Relaxed structures from a DFT study of gaseous TMCTS; name: 2,4,6,8-tetramethylcyclotetrasiloxane

They can include metastable forms and fragments. An ion may have rearranged or come apart. Learned potentials proposed many of the starting structures.

The neutral form of the molecule with SMILES C[SiH]1O[SiH](C)O[SiH](C)O[SiH](C)O1 (4 C, 16 H, 4 O and 4 Si atoms, singlet), relaxed in ωB97X-D3(BJ):
28
pbc="F F F"
C -3.114 -1.163 0.836
Si -1.368 -0.615 1.111
O -0.37 -1.662 0.345
Si 1.226 -1.907 0.072
C 1.436 -3.467 -0.896
O 1.843 -0.658 -0.786
Si 2.08 0.955 -0.616
C 2.408 1.361 1.164
O 0.756 1.763 -1.144
Si -0.858 1.611 -0.924
C -1.635 3.288 -0.943
O -1.141 0.898 0.527
H -3.821 -0.479 1.331
H -3.343 -1.179 -0.241
H -3.275 -2.177 1.236
H -1.011 -0.568 2.551
H 1.918 -1.962 1.387
H 1.026 -4.327 -0.344
H 0.908 -3.39 -1.859
H 2.5 -3.66 -1.099
H 3.206 1.338 -1.497
H 2.58 2.442 1.289
H 1.548 1.081 1.793
H 3.296 0.825 1.534
H -1.404 0.733 -1.992
H -2.727 3.214 -0.821
H -1.236 3.904 -0.122
H -1.426 3.803 -1.894

The cation of the molecule with SMILES C[SiH]1O[SiH](C)O[SiH](C)O[SiH](C)O1 (4 C, 16 H, 4 O and 4 Si atoms, charge +1, doublet), relaxed in ωB97X-D3(BJ):
28
pbc="F F F"
C -3.136 -1.128 0.805
Si -1.382 -0.679 1.121
O -0.387 -1.705 0.299
Si 1.19 -2.084 0.237
C 1.516 -3.507 -0.871
O 1.988 -0.732 -0.41
Si 2.009 0.793 -0.789
C 2.322 1.694 1.16
O 0.71 1.551 -1.269
Si -0.949 1.534 -0.912
C -1.537 3.27 -0.905
O -1.033 0.844 0.565
H -3.815 -0.427 1.315
H -3.359 -1.11 -0.273
H -3.348 -2.142 1.18
H -0.986 -0.678 2.547
H 1.75 -2.194 1.601
H 1.032 -4.411 -0.47
H 1.112 -3.322 -1.879
H 2.596 -3.704 -0.953
H 3.263 1.269 -1.392
H 2.476 2.742 0.874
H 1.339 1.422 1.568
H 3.197 1.129 1.502
H -1.562 0.665 -1.937
H -2.617 3.303 -0.694
H -1.021 3.865 -0.135
H -1.367 3.743 -1.885

The neutral form of the molecule with SMILES C[Si]1O[SiH](C)O[SiH](C)O[SiH](C)O1 (4 C, 15 H, 4 O and 4 Si atoms, doublet), relaxed in ωB97X-D3(BJ):
27
pbc="F F F"
C -3.701 1.167 -0.295
Si -1.958 0.917 0.327
O -0.932 1.598 -0.763
Si 0.649 1.961 -0.994
C 1.043 3.614 -0.264
O 1.59 0.834 -0.265
Si 2.018 -0.733 -0.485
C 3.311 -1.162 0.768
O 0.704 -1.694 -0.307
Si -0.555 -1.844 0.729
C -1.323 -3.511 0.505
O -1.684 -0.7 0.415
H -3.795 0.697 -1.289
H -4.431 0.704 0.385
H -3.933 2.239 -0.39
H 0.889 1.92 -2.458
H 0.854 3.608 0.822
H 0.419 4.4 -0.718
H 2.1 3.873 -0.428
H 2.497 -0.916 -1.876
H 2.918 -1.023 1.788
H 4.198 -0.52 0.651
H 3.627 -2.211 0.66
H -0.053 -1.64 2.114
H -0.594 -4.308 0.719
H -1.675 -3.635 -0.531
H -2.183 -3.637 1.18

The cation of the molecule with SMILES C[Si]1O[SiH](C)O[SiH](C)O[SiH](C)O1 (4 C, 15 H, 4 O and 4 Si atoms, charge +1, singlet), relaxed in ωB97X-D3(BJ):
27
pbc="F F F"
C -3.855 0.833 0.005
Si -2.076 0.465 -0.05
O -1.15 1.335 -0.954
Si 0.416 1.684 -1.555
C 0.633 3.501 -1.448
O 1.448 0.882 -0.599
Si 2.088 -0.639 -0.477
C 3.468 -0.618 0.738
O 0.856 -1.616 0.03
Si -0.213 -1.728 1.239
C -0.878 -3.425 1.43
O -1.53 -0.726 0.797
H -4.371 0.193 -0.732
H -4.264 0.601 0.999
H -4.044 1.884 -0.257
H 0.392 1.119 -2.919
H 0.579 3.847 -0.404
H -0.136 4.026 -2.036
H 1.62 3.783 -1.848
H 2.459 -1.102 -1.83
H 3.126 -0.261 1.722
H 4.274 0.05 0.394
H 3.892 -1.627 0.861
H 0.295 -1.099 2.475
H -0.072 -4.109 1.739
H -1.292 -3.796 0.48
H -1.666 -3.457 2.198

The anion of the molecule with SMILES C[Si]1O[SiH](C)O[SiH](C)O[SiH](C)O1 (4 C, 15 H, 4 O and 4 Si atoms, charge -1, singlet), relaxed in ωB97X-D3(BJ):
27
pbc="F F F"
C -1.398 2.627 1.491
Si -1.487 1.604 -0.139
O -1.795 0.055 0.636
Si -1.992 -1.453 0.127
C -2.447 -1.581 -1.677
O -0.601 -2.333 0.349
Si 0.961 -1.86 0.4
C 1.324 -0.935 1.973
O 1.365 -0.966 -0.907
Si 1.206 0.626 -1.339
C 2.922 1.368 -1.332
O 0.255 1.427 -0.329
H -2.404 2.727 1.936
H -1.017 3.644 1.285
H -0.733 2.147 2.233
H -3.022 -2.148 0.956
H -2.591 -2.634 -1.971
H -1.648 -1.147 -2.3
H -3.37 -1.017 -1.884
H 1.776 -3.106 0.327
H 2.385 -0.639 2.02
H 0.703 -0.027 2.007
H 1.094 -1.556 2.853
H 0.686 0.605 -2.738
H 2.89 2.414 -1.678
H 3.335 1.358 -0.31
H 3.602 0.801 -1.989

The neutral form of the molecule with SMILES C[SiH]1O[SiH]O[SiH](C)O[SiH](C)O1 (3 C, 13 H, 4 O and 4 Si atoms, doublet), relaxed in ωB97X-D3(BJ):
24
pbc="F F F"
C -2.754 -2.051 0.788
Si -2.05 -0.726 -0.293
O -0.86 -1.339 -1.25
Si 0.714 -1.785 -1.234
O 1.672 -0.484 -0.973
Si 2.271 0.518 0.187
C 3.083 -0.46 1.533
O 1.055 1.405 0.825
Si -0.493 1.784 0.452
C -0.61 2.379 -1.302
O -1.437 0.457 0.656
H -1.972 -2.471 1.44
H -3.553 -1.646 1.429
H -3.176 -2.868 0.182
H -3.061 -0.148 -1.211
H 1.035 -2.309 -2.597
H 3.218 1.428 -0.498
H 3.916 -1.06 1.135
H 3.478 0.209 2.313
H 2.357 -1.143 2.003
H -0.937 2.802 1.43
H -0.264 1.598 -1.999
H -1.649 2.635 -1.563
H 0.014 3.274 -1.454

The cation of the molecule with SMILES C[SiH]1O[SiH]O[SiH](C)O[SiH](C)O1 (3 C, 13 H, 4 O and 4 Si atoms, charge +1, singlet), relaxed in ωB97X-D3(BJ):
24
pbc="F F F"
C -3.848 -0.28 -0.575
Si -2.135 -0.847 -0.829
O -1.626 -2.14 0.075
Si -0.49 -1.37 0.972
O 1.046 -1.597 0.637
Si 2.114 -0.96 -0.492
C 3.775 -0.785 0.257
O 1.446 0.508 -0.864
Si 0.135 1.354 -0.449
C 0.389 2.516 0.943
O -0.974 0.12 0.123
H -4.004 0.703 -1.049
H -4.543 -0.993 -1.049
H -4.096 -0.211 0.495
H -1.625 -0.854 -2.209
H -0.775 -1.287 2.401
H 2.044 -1.812 -1.693
H 4.174 -1.772 0.537
H 4.472 -0.328 -0.463
H 3.743 -0.154 1.159
H -0.573 1.882 -1.629
H 0.796 2 1.827
H 1.109 3.297 0.649
H -0.553 3.009 1.226

The anion of the molecule with SMILES C[SiH]1O[SiH]O[SiH](C)O[SiH](C)O1 (3 C, 13 H, 4 O and 4 Si atoms, charge -1, singlet), relaxed in ωB97X-D3(BJ):
24
pbc="F F F"
C -1.955 -2.045 1.092
Si -1.926 -0.716 -0.217
O -0.919 -1.009 -1.427
Si 0.685 -1.715 -1.555
O 1.615 -0.284 -1.136
Si 2.1 0.405 0.225
C 2.348 -0.79 1.637
O 1.009 1.545 0.737
Si -0.505 1.922 0.256
C -0.533 2.406 -1.539
O -1.555 0.705 0.551
H -0.949 -2.183 1.516
H -2.652 -1.781 1.905
H -2.264 -3.007 0.653
H -3.308 -0.537 -0.761
H 0.799 -1.502 -3.085
H 3.373 1.152 -0.014
H 3.082 -1.564 1.361
H 2.7 -0.262 2.539
H 1.402 -1.301 1.873
H -0.937 3.061 1.115
H -0.199 1.553 -2.149
H -1.552 2.688 -1.854
H 0.14 3.26 -1.724
